Relaxed structures from a DFT study of tricarbonyl(2,3-dimethylbutadiene)ruthenium adsorbed on amorphous Si3N4 with 4.3 NH2 and 4.3 NH per nm²

They can include metastable forms and reference structures, such as a clean host or a free molecule. Learned potentials proposed many of the starting structures, and made any amorphous part.

A slab (C9H38N46O3RuSi31), relaxed in r2SCAN+rVV10 with the first 39 atoms held:
128
Lattice="10.7284 0 0 0.5929 10.8538 0 0 0 30" pbc="T T F"
H 2.188 4.547 5
H 5.754 2.33 5.18
H 10.494 4.261 5.169
H 3.997 7.335 5.398
H 6.981 8.052 5.417
H 3.483 2.948 5.589
H 6.258 10.457 5.727
H 5.228 4.859 5.786
Si 1.007 4.577 5.898
H 1.956 8.568 6.009
H 10.335 1.802 6.179
N 3.734 6.919 6.282
Si 5.192 1.868 6.478
N 3.711 2.662 6.536
N 8.811 6.255 6.483
H 2.967 10.382 6.474
N 5.474 0.144 6.553
H 8.732 0.884 6.606
H 11.187 8.916 6.608
N 0.959 6.191 6.706
Si 7.428 7.49 6.714
N 8.138 0.096 6.828
Si 4.791 5.75 6.882
Si 2.231 7.385 6.867
N 10.335 8.554 7.019
N 1.193 3.546 7.276
Si 10.277 6.88 7.401
N 3.258 10.443 7.433
Si 10.619 2.415 7.501
N 6.178 6.616 7.522
Si 6.697 0.455 7.707
N 6.376 2.136 7.84
Si 2.889 3.427 7.774
Si 9.291 9.658 7.783
Si 8.696 4.95 7.914
N 7.897 8.588 7.904
N 9.094 3.269 7.985
N 3.942 4.813 8.137
N 2.371 7.853 8.543
Si 2.262 0.795 8.616
N 0.54 1.139 8.562
Si 3.485 9.26 8.629
Si 7.495 3.03 8.839
N 9.8 5.963 8.788
N 7.275 4.742 8.894
N 3.077 2.261 8.997
N 4.98 8.624 8.992
Si 6.637 8.92 9.036
Si 6.423 6.201 9.217
N 7.102 10.532 9.343
N 9.646 10.525 9.312
Si 3.919 5.095 9.823
N 3.426 10.559 9.807
Si 10.525 0.271 9.897
Si 1.968 7.068 10.1
N 7.022 7.598 10.108
N 5.011 6.282 10.247
N 2.295 5.345 10.273
Si 10.039 5.744 10.449
N 7.786 2.459 10.459
Si 8.427 10.339 10.507
Si 3.655 2.447 10.621
N 4.635 3.791 10.596
Si 4.71 7.944 10.612
N 0.965 9.686 10.611
N 10.528 4.112 10.824
N 0.386 7.052 10.761
N 3.038 7.999 11.131
N 4.741 1.267 11.239
N 10.478 1.357 11.271
Si 9.431 2.776 11.275
Si 4.376 10.707 11.263
Si 1.464 4.259 11.392
Si 10.642 8.575 11.417
N 8.968 8.863 11.358
Si 6.449 1.773 11.545
H 5.084 4.019 11.477
N 8.73 6.029 11.516
Si 7.925 7.515 11.543
N 2.225 2.696 11.582
N 5.245 9.276 11.598
Si 2.147 9.366 11.835
N 7.379 0.382 11.895
Si 1.267 1.4 12.225
H 8.566 5.319 12.223
N 2.94 10.834 12.316
H 5.888 9.161 12.375
H 7.88 10.683 12.735
N 6.188 2.854 12.839
N 9.002 3.219 12.9
N 0.862 8.804 12.875
N 1.575 4.962 12.97
N 7.061 7.694 13.035
H 1.129 5.863 13.088
H 6.885 3.486 13.197
H 6.361 7.008 13.291
H 8.539 2.489 13.43
H 5.369 2.769 13.418
H 9.837 3.474 13.417
H 0.993 8.1 13.588
H 1.304 4.337 13.721
N 0.784 1.833 13.833
H 7.648 7.872 13.84
H 4.22 8.344 13.825
H 3.374 6.739 13.969
H 10.696 1.334 14.164
H 1.525 1.706 14.512
C 3.727 7.631 14.477
H 3.532 10.209 15.115
H 1.809 9.934 15.231
O 6.448 4.796 15.273
H 2.74 5.461 15.329
C 2.983 8.194 15.573
C 5.81 5.653 15.693
C 2.771 9.674 15.685
O 6.674 9.376 16.129
C 2.83 5.886 16.321
C 5.944 8.499 16.256
Ru 4.706 7.053 16.371
C 2.505 7.267 16.548
H 2.778 10.027 16.716
H 2.604 5.201 17.131
H 0.688 7.776 17.538
C 1.754 7.695 17.773
C 4.992 6.788 18.243
H 2.082 8.659 18.157
H 1.858 6.953 18.565
O 5.126 6.622 19.369

A slab (C9H38N46O3RuSi31), relaxed in r2SCAN+rVV10 with the first 39 atoms held:
128
Lattice="10.7284 0 0 0.5929 10.8538 0 0 0 30" pbc="T T F"
H 2.188 4.547 5
H 5.754 2.33 5.18
H 10.494 4.261 5.169
H 3.997 7.335 5.398
H 6.981 8.052 5.417
H 3.483 2.948 5.589
H 6.258 10.457 5.727
H 5.228 4.859 5.786
Si 1.007 4.577 5.898
H 1.956 8.568 6.009
H 10.335 1.802 6.179
N 3.734 6.919 6.282
Si 5.192 1.868 6.478
N 3.711 2.662 6.536
N 8.811 6.255 6.483
H 2.967 10.382 6.474
N 5.474 0.144 6.553
H 8.732 0.884 6.606
H 11.187 8.916 6.608
N 0.959 6.191 6.706
Si 7.428 7.49 6.714
N 8.138 0.096 6.828
Si 4.791 5.75 6.882
Si 2.231 7.385 6.867
N 10.335 8.554 7.019
N 1.193 3.546 7.276
Si 10.277 6.88 7.401
N 3.258 10.443 7.433
Si 10.619 2.415 7.501
N 6.178 6.616 7.522
Si 6.697 0.455 7.707
N 6.376 2.136 7.84
Si 2.889 3.427 7.774
Si 9.291 9.658 7.783
Si 8.696 4.95 7.914
N 7.897 8.588 7.904
N 9.094 3.269 7.985
N 3.942 4.813 8.137
N 2.371 7.853 8.543
Si 2.264 0.795 8.617
N 0.543 1.141 8.562
Si 3.485 9.26 8.629
Si 7.495 3.029 8.839
N 9.8 5.964 8.786
N 7.275 4.742 8.893
N 3.08 2.263 8.999
N 4.98 8.625 8.996
Si 6.637 8.919 9.037
Si 6.423 6.2 9.216
N 7.102 10.532 9.342
N 9.646 10.529 9.309
Si 3.918 5.094 9.822
N 3.429 10.559 9.809
Si 10.525 0.272 9.895
Si 1.969 7.066 10.102
N 7.025 7.595 10.107
N 5.011 6.28 10.243
N 2.295 5.342 10.272
Si 10.04 5.741 10.444
N 7.783 2.459 10.459
Si 8.427 10.341 10.504
Si 3.654 2.447 10.625
N 4.637 3.792 10.605
Si 4.709 7.941 10.616
N 0.968 9.685 10.601
N 10.526 4.106 10.806
N 0.386 7.051 10.759
N 3.039 7.996 11.136
N 4.74 1.266 11.242
N 10.477 1.357 11.271
Si 9.428 2.777 11.272
Si 4.379 10.704 11.264
Si 1.456 4.256 11.388
Si 10.644 8.577 11.412
N 8.97 8.864 11.352
H 5.053 4.059 11.489
N 8.733 6.026 11.51
Si 7.932 7.514 11.537
Si 6.447 1.772 11.55
N 2.225 2.697 11.586
N 5.253 9.274 11.597
Si 2.147 9.366 11.827
N 7.381 0.383 11.894
Si 1.264 1.4 12.226
H 8.587 5.322 12.226
N 2.94 10.832 12.316
H 5.845 9.146 12.409
H 7.88 10.68 12.73
N 6.202 2.8 12.894
N 8.995 3.232 12.892
N 0.863 8.815 12.869
N 1.528 4.964 12.958
N 7.083 7.674 13.046
H 6.836 3.541 13.149
H 1.067 5.858 13.062
H 5.292 2.869 13.318
H 6.41 6.947 13.261
H 8.502 2.52 13.419
H 9.832 3.464 13.417
H 0.976 8.124 13.596
H 1.271 4.346 13.718
O 4.568 5.854 13.698
N 0.779 1.835 13.831
H 7.721 7.756 13.829
H 10.716 1.304 14.177
H 4.038 9.929 14.448
H 1.53 1.75 14.506
C 3.998 6.244 14.615
H 5.587 9.093 14.637
C 4.805 9.639 15.165
H 2.088 10.085 15.176
O 11.022 6.524 15.44
H 5.257 10.559 15.555
C 1.408 6.632 15.703
Ru 3.217 6.874 16.247
C 4.285 8.833 16.314
C 1.99 9.973 16.255
H 6.026 7.579 16.429
H 0.968 9.662 16.475
H 1.544 0.101 16.716
C 2.971 9 16.839
C 5.09 7.811 16.928
C 3.423 5.261 17.247
O 3.562 4.318 17.882
C 2.616 8.146 17.94
H 5.137 7.728 18.007
H 1.577 8.167 18.25
H 3.315 7.994 18.754

A slab (C9H38N46O3RuSi31), relaxed in r2SCAN+rVV10 with the first 39 atoms held:
128
Lattice="10.7284 0 0 0.5929 10.8538 0 0 0 30" pbc="T T F"
H 2.188 4.547 5
H 5.754 2.33 5.18
H 10.494 4.261 5.169
H 3.997 7.335 5.398
H 6.981 8.052 5.417
H 3.483 2.948 5.589
H 6.258 10.457 5.727
H 5.228 4.859 5.786
Si 1.007 4.577 5.898
H 1.956 8.568 6.009
H 10.335 1.802 6.179
N 3.734 6.919 6.282
Si 5.192 1.868 6.478
N 3.711 2.662 6.536
N 8.811 6.255 6.483
H 2.967 10.382 6.474
N 5.474 0.144 6.553
H 8.732 0.884 6.606
H 11.187 8.916 6.608
N 0.959 6.191 6.706
Si 7.428 7.49 6.714
N 8.138 0.096 6.828
Si 4.791 5.75 6.882
Si 2.231 7.385 6.867
N 10.335 8.554 7.019
N 1.193 3.546 7.276
Si 10.277 6.88 7.401
N 3.258 10.443 7.433
Si 10.619 2.415 7.501
N 6.178 6.616 7.522
Si 6.697 0.455 7.707
N 6.376 2.136 7.84
Si 2.889 3.427 7.774
Si 9.291 9.658 7.783
Si 8.696 4.95 7.914
N 7.897 8.588 7.904
N 9.094 3.269 7.985
N 3.942 4.813 8.137
N 2.371 7.853 8.543
Si 2.261 0.795 8.617
N 0.539 1.138 8.563
Si 3.484 9.261 8.63
Si 7.496 3.029 8.839
N 9.803 5.96 8.786
N 7.274 4.74 8.892
N 3.077 2.262 8.998
N 4.978 8.626 9
Si 6.637 8.917 9.038
Si 6.422 6.198 9.215
N 7.1 10.53 9.344
N 9.643 10.522 9.315
Si 3.916 5.098 9.822
N 3.426 10.559 9.809
Si 10.523 0.269 9.899
Si 1.962 7.069 10.099
N 7.033 7.588 10.096
N 2.29 5.345 10.262
N 5.011 6.283 10.25
Si 10.041 5.741 10.447
N 7.786 2.459 10.46
Si 8.422 10.337 10.51
Si 3.653 2.446 10.623
N 4.632 3.793 10.598
Si 4.699 7.944 10.615
N 0.963 9.681 10.608
N 10.53 4.109 10.822
N 11.11 7.054 10.758
N 3.032 7.994 11.138
N 4.74 1.267 11.241
N 10.479 1.355 11.273
Si 9.433 2.775 11.278
Si 4.376 10.704 11.265
Si 1.465 4.259 11.388
Si 10.634 8.575 11.421
N 8.956 8.86 11.369
Si 6.448 1.773 11.547
H 5.08 4.034 11.475
N 8.735 6.023 11.513
Si 7.919 7.504 11.536
N 2.226 2.696 11.585
N 5.26 9.274 11.591
Si 2.14 9.367 11.837
N 7.384 0.388 11.899
Si 1.267 1.4 12.231
H 8.576 5.314 12.221
N 2.942 10.831 12.318
H 5.768 9.124 12.456
H 7.86 10.672 12.725
N 6.191 2.836 12.861
N 8.998 3.219 12.903
N 1.592 4.983 12.948
N 0.853 8.814 12.873
N 7.032 7.62 13.028
H 1.161 5.891 13.062
H 6.872 3.503 13.185
H 6.318 6.918 13.193
H 8.539 2.48 13.425
H 5.321 2.832 13.366
H 9.835 3.465 13.423
H 0.954 8.16 13.636
H 1.345 4.382 13.725
N 0.782 1.835 13.834
H 3.33 7.255 13.773
H 7.637 7.642 13.84
H 10.723 1.3 14.18
H 3.823 5.402 14.185
H 1.533 1.749 14.509
H 3.163 8.906 14.534
C 3.536 7.891 14.628
H 6.259 9.22 15.089
C 4.278 5.362 15.17
C 4.758 7.739 15.366
H 4.496 4.358 15.523
C 5.157 6.397 15.646
H 7.241 5.947 15.748
O 11.015 5.9 15.682
C 5.513 8.944 15.841
C 1.355 6.191 15.99
H 4.837 9.792 15.951
C 6.39 6.057 16.429
Ru 3.121 6.737 16.465
H 6.027 8.786 16.788
H 6.267 5.101 16.939
H 6.651 6.811 17.169
C 2.648 8.29 17.469
C 3.372 5.659 18.023
O 2.385 9.252 18.034
O 3.552 4.987 18.934

A slab (C9H38N46O3RuSi31), relaxed in r2SCAN+rVV10 with the first 39 atoms held:
128
Lattice="10.7284 0 0 0.5929 10.8538 0 0 0 30" pbc="T T F"
H 2.188 4.547 5
H 5.754 2.33 5.18
H 10.494 4.261 5.169
H 3.997 7.335 5.398
H 6.981 8.052 5.417
H 3.483 2.948 5.589
H 6.258 10.457 5.727
H 5.228 4.859 5.786
Si 1.007 4.577 5.898
H 1.956 8.568 6.009
H 10.335 1.802 6.179
N 3.734 6.919 6.282
Si 5.192 1.868 6.478
N 3.711 2.662 6.536
N 8.811 6.255 6.483
H 2.967 10.382 6.474
N 5.474 0.144 6.553
H 8.732 0.884 6.606
H 11.187 8.916 6.608
N 0.959 6.191 6.706
Si 7.428 7.49 6.714
N 8.138 0.096 6.828
Si 4.791 5.75 6.882
Si 2.231 7.385 6.867
N 10.335 8.554 7.019
N 1.193 3.546 7.276
Si 10.277 6.88 7.401
N 3.258 10.443 7.433
Si 10.619 2.415 7.501
N 6.178 6.616 7.522
Si 6.697 0.455 7.707
N 6.376 2.136 7.84
Si 2.889 3.427 7.774
Si 9.291 9.658 7.783
Si 8.696 4.95 7.914
N 7.897 8.588 7.904
N 9.094 3.269 7.985
N 3.942 4.813 8.137
N 2.371 7.853 8.543
Si 2.265 0.795 8.617
N 0.543 1.141 8.561
Si 3.486 9.259 8.629
Si 7.495 3.03 8.839
N 9.799 5.966 8.786
N 7.275 4.742 8.893
N 3.078 2.264 9.002
N 4.981 8.625 8.997
Si 6.637 8.92 9.038
Si 6.423 6.2 9.216
N 7.102 10.532 9.342
N 9.646 10.53 9.309
Si 3.918 5.093 9.823
N 3.431 10.558 9.807
Si 10.525 0.274 9.894
Si 1.97 7.065 10.103
N 7.024 7.596 10.109
N 5.01 6.281 10.241
N 2.296 5.342 10.278
Si 10.038 5.744 10.445
N 7.783 2.461 10.46
Si 8.428 10.341 10.503
Si 3.653 2.448 10.628
N 4.64 3.791 10.605
Si 4.71 7.941 10.616
N 0.968 9.687 10.601
N 10.525 4.109 10.806
N 0.386 7.051 10.759
N 3.039 7.995 11.136
N 4.739 1.266 11.24
N 10.477 1.36 11.269
Si 9.428 2.779 11.271
Si 4.379 10.704 11.265
Si 1.453 4.259 11.395
Si 10.645 8.578 11.41
N 8.971 8.866 11.351
Si 6.447 1.77 11.549
H 5.045 4.065 11.491
N 8.731 6.029 11.513
Si 7.931 7.518 11.539
N 2.225 2.701 11.593
N 5.253 9.274 11.6
Si 2.148 9.367 11.825
N 7.383 0.382 11.891
Si 1.265 1.398 12.227
H 8.588 5.322 12.228
N 2.939 10.835 12.31
H 5.838 9.142 12.417
H 7.882 10.681 12.729
N 6.21 2.783 12.906
N 8.999 3.238 12.891
N 0.865 8.809 12.868
N 1.513 4.957 12.971
H 6.82 3.553 13.128
H 1.025 5.833 13.101
N 7.088 7.689 13.054
H 5.288 2.87 13.3
H 6.455 6.938 13.3
H 8.491 2.539 13.421
H 9.836 3.467 13.418
O 4.667 5.538 13.482
H 0.985 8.095 13.572
H 1.3 4.319 13.728
N 0.773 1.805 13.839
H 7.733 7.821 13.825
H 10.679 1.299 14.146
C 4.197 6.045 14.396
H 1.507 1.648 14.519
H 4.651 9.103 14.642
H 2.862 9.407 14.615
C 3.704 8.995 15.159
O 0.594 6.696 15.645
H 6.055 8.17 15.653
C 1.732 6.775 15.781
Ru 3.621 6.941 15.984
C 5.624 7.685 16.521
C 3.636 9.077 16.589
H 1.66 9.888 16.58
H 6.311 7.039 17.059
C 3.708 5.468 17.192
C 4.646 8.38 17.315
C 2.513 9.815 17.255
H 2.836 10.835 17.489
O 3.788 4.593 17.931
H 2.184 9.35 18.183
C 4.687 8.333 18.813
H 5.221 7.445 19.153
H 5.228 9.206 19.192
H 3.696 8.333 19.265

A slab (C9H38N46O3RuSi31), relaxed in r2SCAN+rVV10 with the first 39 atoms held:
128
Lattice="10.7284 0 0 0.5929 10.8538 0 0 0 30" pbc="T T F"
H 2.188 4.547 5
H 5.754 2.33 5.18
H 10.494 4.261 5.169
H 3.997 7.335 5.398
H 6.981 8.052 5.417
H 3.483 2.948 5.589
H 6.258 10.457 5.727
H 5.228 4.859 5.786
Si 1.007 4.577 5.898
H 1.956 8.568 6.009
H 10.335 1.802 6.179
N 3.734 6.919 6.282
Si 5.192 1.868 6.478
N 3.711 2.662 6.536
N 8.811 6.255 6.483
H 2.967 10.382 6.474
N 5.474 0.144 6.553
H 8.732 0.884 6.606
H 11.187 8.916 6.608
N 0.959 6.191 6.706
Si 7.428 7.49 6.714
N 8.138 0.096 6.828
Si 4.791 5.75 6.882
Si 2.231 7.385 6.867
N 10.335 8.554 7.019
N 1.193 3.546 7.276
Si 10.277 6.88 7.401
N 3.258 10.443 7.433
Si 10.619 2.415 7.501
N 6.178 6.616 7.522
Si 6.697 0.455 7.707
N 6.376 2.136 7.84
Si 2.889 3.427 7.774
Si 9.291 9.658 7.783
Si 8.696 4.95 7.914
N 7.897 8.588 7.904
N 9.094 3.269 7.985
N 3.942 4.813 8.137
N 2.371 7.853 8.543
Si 2.259 0.798 8.616
N 0.538 1.14 8.563
Si 3.481 9.264 8.636
Si 7.497 3.027 8.841
N 9.802 5.95 8.784
N 7.271 4.737 8.89
N 3.079 2.263 8.995
N 4.979 8.644 9.044
Si 6.64 8.915 9.035
Si 6.418 6.192 9.21
N 7.099 10.528 9.343
N 9.644 10.52 9.318
Si 3.921 5.095 9.826
N 3.415 10.562 9.808
Si 10.522 0.279 9.904
Si 1.963 7.068 10.101
N 7.059 7.575 10.066
N 5.01 6.29 10.24
N 2.304 5.349 10.299
Si 10.05 5.737 10.449
N 7.783 2.455 10.459
Si 8.418 10.355 10.509
Si 3.651 2.446 10.622
N 4.642 3.79 10.603
Si 4.684 7.939 10.643
N 0.963 9.699 10.625
N 11.095 7.077 10.693
N 10.529 4.104 10.825
N 4.733 1.257 11.229
N 3.02 7.989 11.162
N 10.474 1.361 11.277
Si 9.425 2.777 11.285
Si 4.364 10.7 11.263
Si 1.45 4.263 11.406
Si 10.641 8.57 11.396
N 8.956 8.873 11.38
H 5.026 4.068 11.499
N 8.751 6.031 11.528
Si 7.948 7.499 11.476
Si 6.437 1.777 11.55
N 2.224 2.693 11.578
N 5.268 9.264 11.635
N 7.379 0.395 11.902
Si 2.124 9.361 11.865
Si 1.268 1.4 12.235
H 8.591 5.327 12.243
N 2.937 10.822 12.325
H 5.351 9.095 12.632
H 7.789 10.673 12.712
N 6.193 2.79 12.904
N 8.977 3.249 12.892
N 1.397 5.058 12.939
O 6.997 7.489 12.86
N 0.835 8.76 12.876
H 6.785 3.581 13.108
H 2.224 5.609 13.133
H 5.268 2.884 13.289
H 8.45 2.569 13.428
H 9.794 3.503 13.435
H 0.971 7.974 13.501
O 4.441 5.289 13.597
H 1.253 4.426 13.719
H 8.94 8.788 13.685
N 0.773 1.839 13.831
C 7.201 7.757 14.141
H 10.681 1.341 14.154
C 4.98 5.987 14.349
N 8.289 8.478 14.403
H 1.505 1.708 14.519
H 8.479 8.692 15.367
C 4.668 8.439 15.528
O 3.896 9.296 15.494
H 7.26 4.45 15.558
Ru 5.94 7.034 15.566
C 7.26 5.37 16.137
H 8.256 5.747 16.347
H 5.245 3.675 16.554
C 6.215 5.493 17.125
H 8.093 7.507 17.28
C 7.038 7.774 17.32
C 5.295 4.344 17.414
H 4.283 4.662 17.66
C 6.093 6.764 17.749
H 6.862 8.771 17.712
H 5.678 3.76 18.258
H 4.115 6.528 18.611
C 5.044 7.073 18.775
H 4.818 8.139 18.779
H 5.412 6.813 19.773
